Relaxed structures from a DFT study of the N vacancy at the threading screw (c-type) dislocation in GaN (P63mc)

They can include metastable forms and reference structures, such as a clean host or a free molecule. Learned potentials proposed many of the starting structures, and made any amorphous part.

The defect in the dipole's cell (Ga336N335, net moment 1 μB), relaxed in r2SCAN:
671
Lattice="17.5781 -19.2567 2.5678 20.6375 19.2567 -2.5087 0 0 10.3674" pbc="T T T"
N 15.395 13.263 -1.358
N 16.971 10.521 -1.325
N 23.311 10.565 -1.304
N 24.896 13.329 -1.289
N 20.138 10.55 -1.236
N 18.549 13.307 -1.166
N 21.722 13.323 -1.149
N 23.296 16.091 -0.979
Ga 13.748 8.687 -0.909
Ga 26.518 8.729 -0.896
N 20.125 16.078 -0.923
Ga 15.351 11.425 -0.779
Ga 15.343 5.943 -0.659
Ga 24.913 5.99 -0.696
Ga 16.942 8.691 -0.676
Ga 23.324 8.728 -0.673
Ga 24.924 11.476 -0.733
Ga 20.134 8.712 -0.597
Ga 18.536 11.451 -0.604
Ga 21.729 11.468 -0.591
Ga 18.54 5.957 -0.514
Ga 21.731 5.972 -0.525
Ga 16.936 14.189 -0.54
Ga 23.323 14.219 -0.501
Ga 23.324 3.23 -0.374
Ga 20.13 14.205 -0.44
Ga 16.952 3.208 -0.336
Ga 20.143 3.218 -0.295
N 4.248 3.24 -0.245
Ga 18.532 16.94 -0.202
Ga 21.712 16.96 -0.206
Ga 12.198 0.459 0.016
Ga 15.385 0.463 -0.017
Ga 18.569 0.465 -0.013
Ga 21.743 0.473 -0.019
N 32.804 3.207 0.035
N 7.494 3.23 0.06
N 9.264 0.387 0.234
Ga 2.634 2.288 0.241
Ga 23.384 -2.274 0.349
Ga 5.828 2.287 0.357
Ga 34.456 2.267 0.414
N 28.222 -3.276 0.488
Ga 13.826 -2.286 0.474
N 9.052 5.951 0.502
N 31.224 5.967 0.47
Ga 26.579 -2.298 0.592
N 29.57 3.217 0.635
Ga 31.234 2.245 0.681
N 10.62 8.707 0.698
N 29.655 8.736 0.728
Ga 24.983 -5.028 0.763
N 8.948 -3.146 0.774
N 10.738 3.213 0.807
Ga 32.863 5.021 0.847
N 7.43 -5.925 0.917
Ga 12.244 -5.024 0.903
Ga 10.635 -2.244 0.934
Ga 9.05 2.385 0.872
Ga 7.394 5.033 0.873
N 28.057 5.98 0.916
N 12.22 5.944 0.972
N 13.789 8.7 1.046
Ga 10.649 -7.771 1.137
Ga 26.562 -7.797 1.077
Ga 8.986 7.781 1.15
N 26.48 8.741 1.059
Ga 28.143 -5.042 1.194
N 31.443 -3.284 1.24
N 15.382 11.453 1.176
N 24.895 11.501 1.223
N 5.815 -3.164 1.319
N 26.431 3.258 1.29
Ga 29.697 5.026 1.299
N 15.368 5.92 1.298
N 24.874 5.991 1.256
N 16.958 8.691 1.278
N 23.3 8.736 1.28
N 18.546 11.465 1.35
Ga 9.063 -4.985 1.36
N 13.798 3.136 1.434
Ga 10.581 5.023 1.391
N 18.545 5.935 1.44
N 21.717 5.956 1.429
N 20.13 8.71 1.356
N 21.717 11.485 1.362
N 16.969 14.222 1.415
Ga 7.477 -7.771 1.494
Ga 29.735 -7.813 1.456
Ga 12.16 7.786 1.54
Ga 28.111 7.813 1.534
N 20.132 14.235 1.514
N 23.306 14.253 1.454
N 34.54 -3.184 1.566
Ga 29.846 -2.217 1.57
N 27.988 0.496 1.627
N 16.967 3.165 1.621
N 23.308 3.197 1.58
Ga 31.336 -5.109 1.732
N 7.165 -0.371 1.665
N 20.142 3.181 1.66
Ga 13.749 10.538 1.66
Ga 26.52 10.571 1.712
N 21.713 16.999 1.749
Ga 5.877 -5.032 1.786
N 4.169 -0.392 1.813
Ga 28.042 2.335 1.802
Ga 26.498 5.098 1.792
Ga 15.342 7.781 1.844
Ga 24.916 7.831 1.837
N 18.547 16.987 1.752
Ga 7.399 -2.253 1.889
N 1.035 -0.414 1.87
N 32.931 -0.409 1.921
N 15.41 0.392 1.939
N 18.579 0.416 1.943
N 21.749 0.424 1.937
N 24.898 0.424 1.879
Ga 13.749 5.025 1.867
Ga 16.942 10.529 1.906
Ga 23.327 10.567 1.927
Ga 15.351 13.269 1.875
Ga 24.928 13.32 1.94
N 36.099 -0.426 1.951
N 12.25 0.289 1.971
Ga 18.538 7.791 1.997
Ga 21.731 7.808 1.994
Ga 20.134 10.547 1.995
Ga 12.228 2.218 2.051
Ga 16.946 5.039 2.092
Ga 20.138 5.051 2.149
Ga 23.326 5.066 2.061
Ga 18.538 13.282 2.064
Ga 21.731 13.302 2.081
Ga 4.253 -2.281 2.195
N 20.204 -2.331 2.24
Ga 32.92 -2.343 2.21
Ga 24.921 2.321 2.222
N 2.621 2.35 2.197
Ga 23.325 16.055 2.249
N 15.394 -16.033 2.327
N 18.609 -16.025 2.263
N 17.014 -2.341 2.266
N 23.404 -2.327 2.308
Ga 8.807 0.344 2.309
Ga 15.378 2.285 2.31
N 5.806 2.38 2.306
Ga 20.132 16.035 2.307
N 13.836 -2.364 2.426
Ga 18.559 2.297 2.381
Ga 21.741 2.307 2.365
N 34.446 2.328 2.38
N 16.999 -13.293 2.509
N 20.211 -13.286 2.513
N 18.613 -5.076 2.472
N 21.813 -5.068 2.516
N 18.607 -10.552 2.604
N 17.01 -7.817 2.624
N 20.213 -7.81 2.608
N 15.418 -5.084 2.576
N 26.632 -2.32 2.553
Ga 26.544 -0.385 2.601
Ga 2.611 0.461 2.601
Ga 5.721 0.474 2.589
N 13.787 -13.295 2.659
N 23.425 -13.288 2.692
N 15.401 -10.556 2.683
N 21.816 -10.546 2.681
N 23.417 -7.8 2.746
N 25.016 -5.046 2.719
Ga 13.845 -0.462 2.746
Ga 17.002 -0.457 2.687
Ga 20.172 -0.449 2.679
Ga 23.345 -0.433 2.685
Ga 34.56 0.429 2.737
Ga 37.682 0.45 2.691
N 31.233 2.381 2.654
Ga 17.016 -16.975 2.819
N 13.811 -7.818 2.79
N 8.964 2.27 2.828
N 7.422 5.06 2.827
N 32.843 5.083 2.806
N 12.198 -10.539 2.907
N 25.019 -10.545 2.914
N 12.232 -5.092 2.855
N 10.679 -2.422 2.895
Ga 31.69 0.604 2.915
N 26.612 -7.779 3.035
Ga 18.616 -3.205 2.962
Ga 21.802 -3.193 2.989
Ga 4.205 3.214 2.981
Ga 15.415 -14.227 3.134
Ga 18.607 -14.221 3.066
Ga 21.794 -14.218 3.15
N 10.609 -7.77 3.094
Ga 15.444 -3.213 3.057
Ga 10.719 -0.536 3.104
N 9.032 7.766 3.107
Ga 17.015 -11.472 3.237
Ga 20.203 -11.465 3.239
Ga 17.028 -5.964 3.194
Ga 20.211 -5.953 3.169
N 28.225 -5.003 3.156
Ga 25.004 -3.155 3.151
Ga 32.888 3.227 3.249
Ga 15.43 -8.722 3.337
Ga 18.615 -8.714 3.251
Ga 21.801 -8.705 3.315
Ga 23.399 -5.938 3.294
N 9.01 -4.99 3.321
Ga 7.378 3.18 3.273
N 29.64 5.04 3.262
Ga 13.825 -11.471 3.386
Ga 23.387 -11.463 3.401
N 29.785 -7.787 3.414
Ga 13.853 -5.976 3.377
Ga 12.303 -3.241 3.359
N 10.626 4.97 3.352
Ga 24.982 -8.701 3.532
N 7.432 -7.751 3.451
N 29.944 -2.202 3.53
N 12.203 7.751 3.498
N 28.067 7.805 3.491
Ga 12.238 -8.705 3.566
Ga 26.573 -5.92 3.597
N 13.787 10.528 3.615
Ga 10.646 -11.466 3.676
Ga 10.655 -5.933 3.722
N 5.843 -4.979 3.744
N 31.396 -5.048 3.687
Ga 28.222 -3.132 3.663
N 27.92 2.385 3.743
N 26.441 5.091 3.748
Ga 8.979 5.926 3.726
Ga 31.284 5.955 3.701
N 26.486 10.571 3.667
N 7.429 -2.171 3.849
N 13.794 4.984 3.824
N 15.373 7.763 3.799
N 24.885 7.825 3.791
N 15.371 13.305 3.827
Ga 9.063 -8.691 3.896
Ga 28.149 -8.709 3.872
Ga 29.624 3.223 3.878
N 21.719 7.8 3.948
Ga 10.571 8.7 3.924
N 16.96 10.537 3.86
N 20.133 10.556 3.948
N 23.306 10.573 3.881
N 24.893 13.332 3.896
Ga 9.081 -3.165 3.979
N 12.24 2.175 3.996
Ga 10.566 3.137 4
N 16.963 5.01 4.046
N 23.297 5.046 4.016
N 18.548 7.78 3.95
Ga 29.7 8.725 3.956
N 18.538 13.316 4.019
N 21.716 13.328 4.035
Ga 29.735 -5.955 4.055
Ga 7.478 -5.928 4.145
N 20.134 5.027 4.103
Ga 28.101 5.98 4.141
N 32.993 -2.265 4.166
N 4.254 -2.233 4.151
N 24.864 2.292 4.181
Ga 12.153 5.93 4.199
N 23.29 16.094 4.205
N 15.38 2.244 4.263
N 18.554 2.262 4.336
N 21.72 2.273 4.32
Ga 13.746 8.697 4.273
Ga 26.517 8.734 4.287
N 20.109 16.085 4.263
Ga 31.347 -3.245 4.428
Ga 15.338 11.451 4.403
Ga 5.898 -3.176 4.544
N 5.85 0.535 4.521
Ga 26.456 3.309 4.538
Ga 15.342 5.947 4.525
Ga 24.902 6.011 4.491
Ga 16.936 8.701 4.506
Ga 23.319 8.737 4.512
Ga 24.922 11.479 4.452
N 16.976 -0.494 4.642
N 20.157 -0.486 4.634
N 23.316 -0.479 4.641
N 26.422 -0.455 4.587
Ga 29.875 -0.536 4.637
N 2.65 0.501 4.554
N 37.689 0.49 4.645
Ga 20.129 8.717 4.587
Ga 18.53 11.458 4.58
Ga 21.725 11.473 4.594
Ga 16.926 14.203 4.648
N 13.776 -0.511 4.702
N 34.537 0.476 4.691
Ga 27.962 0.64 4.676
Ga 13.742 3.197 4.657
Ga 18.537 5.961 4.669
Ga 21.725 5.979 4.659
Ga 20.122 14.211 4.745
Ga 23.319 14.221 4.684
N 17.008 -16.921 4.777
Ga 34.525 -3.244 4.792
N 31.49 0.489 4.764
Ga 16.951 3.21 4.848
Ga 23.315 3.242 4.807
N 18.6 -3.23 4.917
N 21.808 -3.225 4.946
Ga 7.508 -0.404 4.904
N 4.25 3.24 4.938
Ga 20.14 3.222 4.888
N 18.604 -14.176 5.021
N 15.393 -3.235 5.014
Ga 4.263 -0.451 5.048
Ga 18.509 16.95 4.982
Ga 21.702 16.962 4.978
N 15.402 -14.184 5.09
N 21.802 -14.166 5.103
N 17.006 -5.97 5.149
N 20.215 -5.966 5.123
N 25.029 -3.21 5.112
Ga 1.071 -0.465 5.103
N 10.465 -0.407 5.086
Ga 24.897 0.509 5.107
N 17.005 -11.445 5.191
N 20.21 -11.438 5.192
N 18.611 -8.705 5.204
Ga 32.998 -0.548 5.215
Ga 36.123 -0.486 5.193
Ga 12.198 0.46 5.2
Ga 15.385 0.464 5.167
Ga 18.569 0.467 5.172
Ga 21.741 0.479 5.167
N 7.495 3.229 5.244
N 32.836 3.229 5.205
N 13.803 -11.444 5.342
N 15.404 -8.707 5.291
N 21.819 -8.703 5.27
N 13.796 -5.964 5.334
N 23.427 -5.96 5.251
N 12.167 -3.207 5.323
N 23.413 -11.447 5.355
N 9.264 0.386 5.418
Ga 2.637 2.288 5.426
Ga 18.607 -16.049 5.491
N 12.199 -8.701 5.523
N 25.021 -8.714 5.489
Ga 17.009 -2.287 5.494
Ga 20.198 -2.281 5.467
Ga 23.39 -2.264 5.531
Ga 5.83 2.286 5.541
Ga 15.426 -16.058 5.553
N 10.607 -11.458 5.633
N 26.629 -5.95 5.555
N 28.289 -3.161 5.635
Ga 34.475 2.266 5.6
Ga 17.013 -13.302 5.738
Ga 20.196 -13.294 5.742
N 10.591 -5.934 5.682
Ga 18.613 -5.036 5.702
Ga 21.803 -5.028 5.745
Ga 13.826 -2.285 5.658
Ga 26.585 -2.234 5.738
N 9.052 5.948 5.686
N 31.231 5.961 5.658
Ga 18.608 -10.544 5.834
N 28.199 -8.728 5.829
Ga 20.207 -7.787 5.838
Ga 15.427 -5.04 5.806
N 29.612 3.186 5.819
Ga 13.833 -13.297 5.886
Ga 23.378 -13.299 5.918
Ga 15.424 -10.547 5.913
Ga 21.795 -10.54 5.909
N 9.019 -8.695 5.853
Ga 17.02 -7.792 5.854
Ga 24.986 -5.009 5.949
Ga 31.301 2.269 5.904
N 10.619 8.702 5.88
N 29.655 8.73 5.913
Ga 13.833 -7.791 6.02
Ga 23.395 -7.781 5.974
N 29.788 -5.958 6.008
N 8.948 -3.145 5.958
N 10.739 3.212 5.991
Ga 32.876 5.027 6.046
Ga 12.237 -10.542 6.135
Ga 24.981 -10.549 6.141
N 7.429 -5.922 6.102
Ga 12.244 -5.023 6.087
Ga 10.635 -2.244 6.119
Ga 9.051 2.384 6.056
Ga 7.394 5.031 6.057
N 28.067 5.96 6.097
N 12.22 5.942 6.156
N 13.791 8.695 6.229
N 26.484 8.731 6.243
Ga 10.65 -7.768 6.321
Ga 26.57 -7.776 6.258
Ga 8.985 7.778 6.333
Ga 28.149 -4.983 6.359
N 31.349 -3.158 6.385
N 24.899 5.958 6.446
N 15.383 11.448 6.356
N 24.897 11.497 6.407
Ga 9.063 -4.983 6.544
N 5.813 -3.163 6.503
N 26.501 3.172 6.493
Ga 29.706 5.011 6.485
N 15.37 5.918 6.481
N 16.96 8.689 6.46
N 20.134 8.707 6.541
N 23.309 8.724 6.466
N 18.547 11.466 6.534
N 21.72 11.482 6.547
Ga 29.733 -7.791 6.641
N 13.8 3.134 6.618
Ga 10.582 5.022 6.574
N 18.549 5.932 6.624
N 21.727 5.947 6.614
N 16.966 14.228 6.602
N 23.306 14.252 6.638
Ga 7.476 -7.768 6.678
Ga 12.161 7.783 6.723
Ga 28.113 7.799 6.717
N 20.132 14.236 6.698
N 34.503 -3.17 6.752
Ga 29.702 -2.249 6.846
N 7.163 -0.371 6.849
N 29.591 -0.292 6.798
N 28.237 0.31 6.801
N 16.971 3.163 6.805
N 20.153 3.176 6.844
N 23.334 3.178 6.765
Ga 13.752 10.532 6.843
Ga 31.313 -5.038 6.89
Ga 26.521 10.565 6.895
N 18.539 16.989 6.934
N 21.71 17 6.932
Ga 5.876 -5.03 6.97
N 4.163 -0.391 6.998
Ga 28.13 2.241 6.961
Ga 26.528 5.052 6.977
Ga 15.344 7.778 7.027
Ga 24.927 7.811 7.021
Ga 7.397 -2.252 7.074
N 1.02 -0.411 7.057
N 36.056 -0.416 7.148
N 15.414 0.392 7.123
N 18.59 0.414 7.128
N 21.78 0.419 7.124
N 24.999 0.395 7.074
Ga 13.75 5.024 7.051
Ga 16.944 10.526 7.089
Ga 23.33 10.56 7.11
Ga 15.354 13.261 7.055
Ga 24.928 13.317 7.123
N 32.836 -0.398 7.16
N 12.252 0.288 7.155
Ga 12.23 2.217 7.235
Ga 23.336 5.052 7.246
Ga 18.541 7.788 7.181
Ga 21.735 7.802 7.179
Ga 20.136 10.545 7.178
Ga 18.537 13.284 7.247
Ga 16.948 5.037 7.276
Ga 20.144 5.047 7.334
Ga 21.731 13.301 7.264
N 18.614 -16.023 7.446
Ga 4.249 -2.28 7.38
N 17.017 -2.341 7.449
N 20.21 -2.332 7.423
Ga 32.88 -2.316 7.415
N 2.618 2.35 7.381
Ga 24.945 2.294 7.418
Ga 23.323 16.055 7.432
N 15.406 -16.03 7.508
N 23.417 -2.335 7.489
Ga 8.806 0.343 7.494
Ga 15.381 2.284 7.494
N 5.804 2.379 7.49
Ga 20.127 16.037 7.489
N 13.837 -2.364 7.61
Ga 18.565 2.295 7.566
Ga 21.754 2.302 7.552
N 34.433 2.33 7.557
N 17.002 -13.291 7.692
N 20.212 -13.285 7.697
N 18.614 -5.075 7.656
N 21.814 -5.069 7.699
N 26.657 -2.385 7.714
N 13.794 -13.29 7.843
N 18.608 -10.551 7.788
N 17.01 -7.816 7.807
N 20.213 -7.81 7.792
N 15.419 -5.083 7.759
Ga 26.613 -0.472 7.848
Ga 2.602 0.461 7.785
Ga 5.718 0.474 7.773
N 23.425 -13.29 7.875
N 15.402 -10.554 7.867
N 21.815 -10.548 7.864
N 23.415 -7.805 7.929
N 25.014 -5.061 7.904
Ga 13.847 -0.462 7.929
Ga 17.008 -0.457 7.87
Ga 20.188 -0.45 7.862
Ga 23.386 -0.443 7.865
Ga 31.172 0.423 7.939
Ga 34.456 0.435 7.918
Ga 37.653 0.45 7.876
N 31.21 2.34 7.864
Ga 17.025 -16.974 8.006
N 13.811 -7.818 7.974
N 12.232 -5.092 8.039
N 8.963 2.269 8.012
N 32.836 5.048 8.001
N 7.42 5.058 8.01
N 25.017 -10.551 8.097
N 12.198 -10.54 8.091
Ga 18.619 -3.204 8.146
N 10.68 -2.422 8.078
N 26.607 -7.797 8.214
Ga 15.445 -3.213 8.241
Ga 21.808 -3.193 8.173
Ga 4.202 3.212 8.165
Ga 15.42 -14.226 8.32
Ga 18.609 -14.22 8.251
Ga 21.795 -14.219 8.333
N 10.609 -7.772 8.278
N 28.218 -5.051 8.318
Ga 25.012 -3.172 8.338
Ga 10.719 -0.536 8.287
N 9.029 7.761 8.291
Ga 17.016 -11.471 8.422
Ga 20.203 -11.465 8.423
Ga 18.615 -8.713 8.434
Ga 17.029 -5.963 8.378
Ga 20.211 -5.953 8.353
Ga 32.846 3.161 8.439
N 29.627 5.023 8.444
Ga 15.43 -8.721 8.521
Ga 21.799 -8.707 8.499
Ga 23.395 -5.944 8.479
N 9.01 -4.991 8.505
Ga 12.303 -3.242 8.543
Ga 7.377 3.178 8.456
N 10.625 4.967 8.536
Ga 13.827 -11.468 8.572
Ga 23.386 -11.466 8.584
N 7.432 -7.754 8.636
N 29.786 -7.801 8.597
Ga 13.854 -5.976 8.561
Ga 24.978 -8.709 8.715
N 12.203 7.745 8.681
N 28.066 7.796 8.674
Ga 12.238 -8.706 8.75
Ga 26.568 -5.946 8.779
N 31.4 -5.061 8.846
N 29.904 -2.317 8.772
N 13.792 10.513 8.8
Ga 10.647 -11.469 8.861
Ga 10.655 -5.934 8.906
N 5.843 -4.98 8.928
Ga 28.208 -3.229 8.926
N 27.954 2.228 8.931
N 26.459 5.046 8.928
Ga 8.978 5.922 8.91
Ga 31.279 5.938 8.88
N 26.487 10.566 8.85
N 7.428 -2.172 9.033
N 13.794 4.981 9.008
N 15.376 7.756 8.983
N 24.893 7.807 8.974
Ga 9.062 -8.695 9.08
Ga 28.148 -8.716 9.055
Ga 29.621 3.198 9.052
N 18.553 7.774 9.134
N 21.723 7.793 9.131
Ga 10.57 8.69 9.108
Ga 29.699 8.719 9.139
Ga 29.741 -5.973 9.233
Ga 9.08 -3.165 9.162
N 12.24 2.174 9.18
Ga 10.565 3.135 9.183
N 16.965 5.007 9.23
N 23.304 5.032 9.199
Ga 7.478 -5.93 9.329
N 4.253 -2.233 9.335
N 20.138 5.022 9.286
Ga 28.101 5.972 9.329
N 32.965 -2.265 9.367
N 15.381 2.243 9.447
N 24.871 2.26 9.369
Ga 12.152 5.926 9.383
N 18.556 2.26 9.519
N 21.724 2.268 9.504
Ga 31.351 -3.296 9.654
Ga 5.897 -3.176 9.727
N 2.645 0.501 9.737
N 5.848 0.535 9.705
Ga 26.485 3.259 9.714
N 16.976 -0.495 9.825
N 20.157 -0.489 9.815
N 23.314 -0.495 9.815
N 26.419 -0.548 9.787
N 37.673 0.489 9.829
Ga 13.742 3.195 9.841
N 13.775 -0.512 9.886
N 31.313 0.479 9.922
N 34.499 0.486 9.872
N 17.001 -16.921 9.962
Ga 34.515 -3.234 9.978
N 18.598 -3.232 10.101
N 21.802 -3.23 10.13
Ga 29.888 -0.8 10.114
Ga 7.508 -0.403 10.087
Ga 27.911 0.573 10.1
N 18.601 -14.178 10.205
N 15.392 -3.236 10.197
Ga 4.26 -0.45 10.231
N 15.399 -14.189 10.275
N 21.8 -14.168 10.287
N 17.005 -5.972 10.333
N 20.212 -5.968 10.307
N 25.012 -3.234 10.3
Ga 1.061 -0.464 10.283
Ga 32.907 -0.488 10.308
N 10.464 -0.408 10.269
Ga 24.894 0.479 10.295
N 17.003 -11.447 10.375
N 20.207 -11.441 10.376
N 18.609 -8.707 10.388
N 23.419 -5.971 10.436
Ga 36.094 -0.481 10.358
N 13.799 -11.455 10.527
N 23.409 -11.452 10.538
N 15.402 -8.711 10.476
N 21.815 -8.708 10.453
N 13.795 -5.966 10.518
N 12.167 -3.208 10.506
Ga 15.409 -16.066 10.735
Ga 18.601 -16.052 10.674
N 12.198 -8.706 10.707
N 25.013 -8.728 10.672
N 26.615 -5.989 10.738
Ga 17.008 -2.288 10.678
Ga 20.196 -2.283 10.651
N 10.605 -11.469 10.818
Ga 17.008 -13.305 10.921
Ga 20.193 -13.296 10.926
N 10.591 -5.936 10.866
Ga 18.612 -5.038 10.885
Ga 21.8 -5.032 10.928
Ga 18.606 -10.546 11.018
N 9.019 -8.7 11.036
N 28.196 -8.742 11.013
Ga 17.018 -7.795 11.038
Ga 20.205 -7.789 11.022
Ga 15.426 -5.041 10.99
Ga 13.821 -13.314 11.069
Ga 23.376 -13.303 11.102
Ga 15.42 -10.553 11.096
Ga 21.793 -10.543 11.093
Ga 13.832 -7.794 11.204
Ga 23.391 -7.789 11.158
N 29.796 -5.988 11.191
Ga 24.977 -10.558 11.325
Ga 12.234 -10.549 11.318
